Relaxed structures from a DFT study of a free-standing (110) film of 10 cation layers cut from rock salt (Fm-3m) MgO; 2×2 cell, with 5 HF taken up on each face per 50 Å² cell

They can include metastable forms, forms that only their symmetry keeps from distorting, and reference structures, such as a clean host or a free molecule. Many lattices were held, and may come from another functional. Learned potentials proposed many of the starting structures, and made any amorphous part.

A film (10 F, 10 H, 40 Mg and 40 O atoms), relaxed in r2SCAN+rVV10:
100
Lattice="5.9211 0 0 0 8.3737 0 0 0 32.6" pbc="T T F"
H 3.74 0.799 7.003
H 3.515 7.65 7.143
O 4.205 8.33 7.105
H 0.007 6.48 7.422
F 2.984 2.108 8.344
O 0.049 6.128 8.31
F 2.974 6.31 8.345
F 0.017 2.166 8.372
H 4.451 0.012 8.724
H 1.168 4.282 8.811
Mg 1.502 2.095 9.522
Mg 4.46 2.13 9.539
Mg 1.507 6.331 9.543
Mg 4.471 6.263 9.519
O 4.462 0.02 9.732
O 1.457 4.186 9.735
F 1.501 0.026 9.821
F 4.436 4.189 9.849
Mg 3.003 0.016 11.137
Mg 5.907 0.015 11.137
O 0.006 2.105 11.117
O 2.965 2.113 11.102
Mg 2.935 4.2 11.14
O 0.01 6.294 11.108
O 2.967 6.289 11.098
Mg 0.018 4.198 11.163
O 1.491 0.012 12.591
O 4.448 0.012 12.598
Mg 1.486 2.098 12.578
Mg 4.447 2.11 12.581
O 1.487 4.2 12.598
O 4.444 4.201 12.601
Mg 1.487 6.299 12.58
Mg 4.448 6.289 12.578
Mg 0.01 0.012 14.079
Mg 2.968 0.012 14.079
O 0.008 2.106 14.074
O 2.968 2.105 14.072
Mg 0.007 4.199 14.085
Mg 2.969 4.199 14.081
O 0.008 6.293 14.073
O 2.968 6.293 14.071
O 1.489 0.012 15.556
O 4.45 0.012 15.556
Mg 1.489 2.105 15.551
Mg 4.45 2.104 15.552
O 1.489 4.199 15.556
O 4.449 4.199 15.558
Mg 1.489 6.292 15.552
Mg 4.45 6.293 15.551
Mg 0.009 0.011 17.04
Mg 2.97 0.011 17.039
O 0.009 2.105 17.033
O 2.969 2.105 17.034
Mg 0.009 4.199 17.04
Mg 2.97 4.199 17.04
O 0.009 6.292 17.035
O 2.97 6.293 17.035
O 1.489 0.012 18.519
O 4.449 0.012 18.52
Mg 1.488 2.105 18.507
Mg 4.45 2.105 18.51
O 1.489 4.199 18.517
O 4.449 4.2 18.52
Mg 1.49 6.292 18.512
Mg 4.449 6.293 18.512
Mg 0.007 0.016 20.014
Mg 2.967 0.006 20.012
O 0.004 2.105 19.991
O 2.968 2.105 19.993
Mg 0.006 4.195 20.011
Mg 2.967 4.207 20.013
O 0.008 6.294 19.993
O 2.972 6.294 20
Mg 1.499 2.109 21.429
O 1.491 0.013 21.483
O 4.447 0.017 21.494
Mg 4.416 2.106 21.452
O 1.487 4.202 21.474
O 4.445 4.194 21.49
Mg 1.467 6.291 21.454
Mg 4.484 6.29 21.455
F 5.917 2.12 22.743
F 2.981 6.283 22.77
O 2.938 2.124 22.856
O 0.023 6.29 22.859
Mg 2.989 8.35 23.049
Mg 0.032 0.046 23.071
Mg 0.021 4.18 23.054
Mg 2.984 4.214 23.071
H 2.642 2.025 23.778
H 0.013 6.3 23.867
F 4.456 0 24.247
F 1.498 4.143 24.221
F 4.466 4.213 24.248
O 1.53 0.189 24.28
H 1.487 8.217 25.171
H 5.005 7.044 25.449
O 5.697 6.364 25.488
H 5.232 5.522 25.597

A film (10 F, 10 H, 40 Mg and 40 O atoms), relaxed in r2SCAN+rVV10:
100
Lattice="5.9211 0 0 0 8.3737 0 0 0 32.8" pbc="T T F"
H 2.099 8.04 7
H 0.724 7.436 7.32
O 1.21 8.276 7.287
H 0.032 1.957 7.646
O 5.864 2.323 8.526
F 2.938 2.032 8.568
F 5.917 6.237 8.559
F 2.946 6.325 8.564
H 1.426 0.017 8.946
H 4.789 4.068 9.034
Mg 4.404 2.047 9.74
Mg 1.454 2.131 9.715
Mg 4.424 6.29 9.739
Mg 1.481 6.263 9.765
O 1.462 0 9.946
O 4.475 4.217 9.944
F 4.439 8.358 10.034
F 1.498 4.212 10.059
Mg 2.929 0.005 11.346
O 2.965 2.1 11.316
O 5.92 2.097 11.322
O 0.005 6.285 11.32
O 2.967 6.278 11.317
Mg 0.022 0.006 11.356
Mg 2.998 4.184 11.353
Mg 5.913 4.186 11.374
O 1.484 0.002 12.81
O 4.441 0.003 12.804
Mg 1.485 2.1 12.789
Mg 4.446 2.09 12.792
O 1.488 4.189 12.813
O 4.446 4.191 12.812
Mg 1.486 6.279 12.795
Mg 4.446 6.29 12.791
Mg 0.004 0.004 14.293
Mg 2.966 0.003 14.291
O 0.005 2.096 14.285
O 2.966 2.096 14.284
Mg 0.006 4.19 14.296
Mg 2.965 4.19 14.293
O 0.005 6.284 14.285
O 2.966 6.284 14.285
O 1.486 0.003 15.768
O 4.447 0.003 15.768
Mg 1.487 2.096 15.762
Mg 4.447 2.096 15.763
O 1.487 4.19 15.769
O 4.447 4.19 15.769
Mg 1.487 6.284 15.765
Mg 4.447 6.284 15.764
O 0.007 2.097 17.244
O 2.968 2.097 17.246
O 0.007 6.284 17.246
O 2.968 6.284 17.246
Mg 0.007 0.003 17.251
Mg 2.968 0.003 17.251
Mg 0.007 4.191 17.251
Mg 2.968 4.19 17.251
O 1.488 0.003 18.729
O 4.448 0.003 18.731
Mg 1.487 2.097 18.717
Mg 4.449 2.097 18.721
O 1.488 4.19 18.728
O 4.448 4.191 18.73
Mg 1.49 6.284 18.723
Mg 4.449 6.284 18.723
Mg 0.008 0.007 20.223
O 0.004 2.096 20.2
O 2.969 2.097 20.202
Mg 0.008 4.186 20.22
Mg 2.968 4.198 20.223
O 0.009 6.285 20.203
O 2.973 6.285 20.21
Mg 2.969 8.371 20.222
Mg 1.5 2.099 21.638
O 1.493 0.004 21.692
O 4.45 0.008 21.703
Mg 4.418 2.097 21.66
O 1.489 4.193 21.683
O 4.447 4.185 21.7
Mg 1.469 6.282 21.663
Mg 4.486 6.281 21.665
F 5.919 2.11 22.952
F 2.983 6.273 22.979
O 2.94 2.114 23.065
O 0.025 6.279 23.068
Mg 0.034 0.036 23.28
Mg 0.023 4.169 23.263
Mg 2.986 4.204 23.28
Mg 2.992 8.34 23.258
H 2.646 2.016 23.987
H 0.017 6.289 24.076
F 1.5 4.13 24.43
O 1.533 0.174 24.489
F 4.468 4.203 24.458
F 4.459 8.364 24.456
H 1.49 8.201 25.379
O 5.697 6.352 25.696
H 5.006 7.032 25.654
H 5.232 5.509 25.8

A film (10 F, 10 H, 40 Mg and 40 O atoms), relaxed in r2SCAN+rVV10:
100
Lattice="5.9211 0 0 0 8.3737 0 0 0 32.6" pbc="T T F"
H 3.745 0.774 7.015
O 4.211 8.307 7.122
H 3.521 7.626 7.158
H 0.002 6.451 7.443
O 0.043 6.104 8.333
F 0.009 2.148 8.396
F 2.976 2.083 8.367
F 2.969 6.289 8.368
H 4.448 8.367 8.747
H 1.16 4.266 8.836
Mg 1.495 2.077 9.545
Mg 4.465 6.246 9.543
Mg 4.452 2.112 9.561
Mg 1.501 6.315 9.565
F 1.494 0.009 9.843
O 4.456 0.002 9.754
O 1.451 4.168 9.759
F 4.429 4.172 9.871
O 0 2.089 11.142
O 2.958 2.097 11.125
O 0.004 6.278 11.13
O 2.96 6.274 11.121
Mg 2.996 0.001 11.159
Mg 5.901 0 11.16
Mg 0.011 4.182 11.185
Mg 2.929 4.185 11.163
Mg 1.48 2.084 12.602
Mg 4.44 2.095 12.605
O 1.481 4.185 12.621
O 4.437 4.186 12.623
Mg 1.48 6.285 12.602
Mg 4.441 6.275 12.6
O 1.485 8.371 12.613
O 4.442 8.371 12.62
O 0.001 2.091 14.098
O 2.961 2.091 14.095
Mg 2.961 4.185 14.102
Mg 5.92 4.185 14.106
O 0.001 6.279 14.093
O 2.961 6.279 14.092
Mg 0.002 8.372 14.101
Mg 2.961 8.372 14.101
Mg 1.481 2.092 15.576
Mg 4.442 2.091 15.576
O 1.481 4.185 15.578
O 4.442 4.185 15.579
Mg 1.481 6.279 15.571
Mg 4.442 6.279 15.57
O 1.481 8.372 15.577
O 4.442 8.372 15.577
Mg 0.002 0.001 17.06
Mg 2.962 0.001 17.059
O 0.002 2.092 17.062
O 2.962 2.092 17.06
Mg 0.002 4.183 17.061
Mg 2.962 4.183 17.06
O 0.002 6.279 17.051
O 2.962 6.279 17.054
O 1.483 0 18.539
O 4.443 0.001 18.536
Mg 1.482 2.092 18.545
Mg 4.443 2.092 18.542
O 1.483 4.183 18.54
O 4.443 4.183 18.537
Mg 1.481 6.279 18.524
Mg 4.445 6.279 18.525
Mg 0.002 0.002 20.031
Mg 2.963 0.007 20.025
O 0.004 2.092 20.041
O 2.961 2.092 20.032
Mg 0.002 4.182 20.032
Mg 2.963 4.177 20.025
O 0.006 6.279 20.002
O 2.962 6.279 20.01
Mg 1.501 6.279 21.443
Mg 4.435 6.279 21.444
Mg 1.474 2.092 21.525
Mg 4.44 2.092 21.502
O 1.474 4.198 21.503
O 4.453 4.205 21.487
O 1.474 8.359 21.503
O 4.453 8.352 21.487
F 0.011 6.279 22.77
O 2.962 2.091 22.882
O 5.894 2.092 22.932
O 2.968 6.278 22.866
Mg 2.99 0.012 23.018
Mg 2.99 4.171 23.018
Mg 0.029 4.237 23.081
Mg 0.029 8.32 23.081
H 2.935 6.279 23.833
H 2.908 2.091 23.897
H 5.598 2.092 23.853
F 4.458 4.219 24.225
F 4.458 8.338 24.225
F 1.523 4.272 24.252
F 1.524 8.284 24.251
O 2.705 2.09 25.471
H 2.141 1.312 25.584
H 2.14 2.867 25.585
